Relaxed structures from a DFT study of a free-standing 1.15 nm thick (111) film of Al (Fm-3m); 5 atomic layers, with 7.3 Cl atoms/nm² adsorbed in an ordered layer on the top face

They can include metastable forms, forms that only their symmetry keeps from distorting, and reference structures, such as a clean host or a free molecule. Many lattices were held, and may come from another functional.

A film (10 Al and 1 Cl atoms), relaxed in PBEsol:
11
Lattice="4.2303 2.4424 0 -1.4101 2.4424 0 0 0 24.2" pbc="T T F"
Al -0.002 3.254 7.409
Al 2.822 3.253 7.39
Al -1.397 2.449 9.737
Al 1.425 2.454 9.77
Al -0.001 1.628 12.044
Al 2.843 1.646 12.084
Al 0.002 3.255 14.342
Al 2.851 3.274 14.437
Al 1.4 2.433 16.639
Al -1.391 2.453 16.865
Cl 4.192 2.422 19.015

A film (10 Al and 1 Cl atoms), relaxed in PBEsol:
11
Lattice="4.2303 2.4424 0 -1.4101 2.4424 0 0 0 24.2" pbc="T T F"
Al 1.368 0.821 7.428
Al 2.769 3.258 7.396
Al 1.368 2.448 9.784
Al 4.173 2.44 9.751
Al -0.086 1.612 12.072
Al 2.771 1.632 12.09
Al 1.359 0.81 14.344
Al 2.75 3.242 14.476
Al 0.005 0.037 16.708
Al 1.279 2.416 16.727
Cl 1.571 4.106 18.576

A film (10 Al and 1 Cl atoms), relaxed in PBEsol:
11
Lattice="4.2303 2.4424 0 -1.4101 2.4424 0 0 0 24.2" pbc="T T F"
Al 1.421 0.827 7.373
Al 2.837 3.275 7.409
Al 1.43 2.433 9.729
Al -1.372 2.442 9.763
Al 1.426 4.035 12.044
Al 0.051 1.611 12.07
Al 2.914 3.187 14.311
Al 0.088 3.184 14.46
Al 1.567 2.403 16.723
Al 2.821 4.842 16.693
Cl 0.62 1.3 18.605

A film (10 Al and 1 Cl atoms), relaxed in PBEsol:
11
Lattice="4.2303 2.4424 0 -1.4101 2.4424 0 0 0 24.2" pbc="T T F"
Al 0.011 3.262 7.392
Al 2.822 3.259 7.364
Al 2.81 4.877 9.721
Al 1.415 2.44 9.751
Al -0.045 1.602 12.045
Al 1.402 4.062 12.061
Al 1.4 0.811 14.317
Al 2.79 3.239 14.449
Al 1.336 2.398 16.701
Al -1.355 2.472 16.679
Cl 2.98 1.726 18.548

A film (10 Al and 1 Cl atoms), relaxed in r2SCAN:
11
Lattice="4.2303 2.4424 0 -1.4101 2.4424 0 0 0 24.2" pbc="T T F"
Al 2.758 3.244 7.443
Al 1.362 0.803 7.471
Al 1.357 2.434 9.811
Al 4.161 2.425 9.78
Al -0.078 1.599 12.084
Al 2.768 1.621 12.113
Al 1.345 0.825 14.343
Al 2.747 3.268 14.48
Al 1.314 2.324 16.702
Al 4.209 2.478 16.736
Cl 2.788 2.209 18.616

A film (10 Al and 1 Cl atoms), relaxed in PBEsol:
11
Lattice="4.2303 2.4424 0 -1.4101 2.4424 0 0 0 24.2" pbc="T T F"
Al 1.424 0.823 7.348
Al 2.838 3.268 7.389
Al 0.036 0.022 9.74
Al 1.423 2.451 9.701
Al 2.837 1.639 12.011
Al 0.052 1.659 12.052
Al 2.872 3.287 14.271
Al 1.478 0.854 14.459
Al 4.199 2.425 16.655
Al 1.472 2.479 16.783
Cl 1.159 0.67 18.619

A film (10 Al and 1 Cl atoms), relaxed in r2SCAN:
11
Lattice="4.2303 2.4424 0 -1.4101 2.4424 0 0 0 24.2" pbc="T T F"
Al 1.455 0.841 7.385
Al 2.877 3.29 7.413
Al 0.058 0.035 9.748
Al 1.449 2.466 9.726
Al 2.864 1.655 12.024
Al 0.065 1.667 12.052
Al 2.884 3.294 14.288
Al 1.479 0.855 14.411
Al 4.193 2.422 16.665
Al 1.477 2.482 16.698
Cl 0.987 0.571 18.617
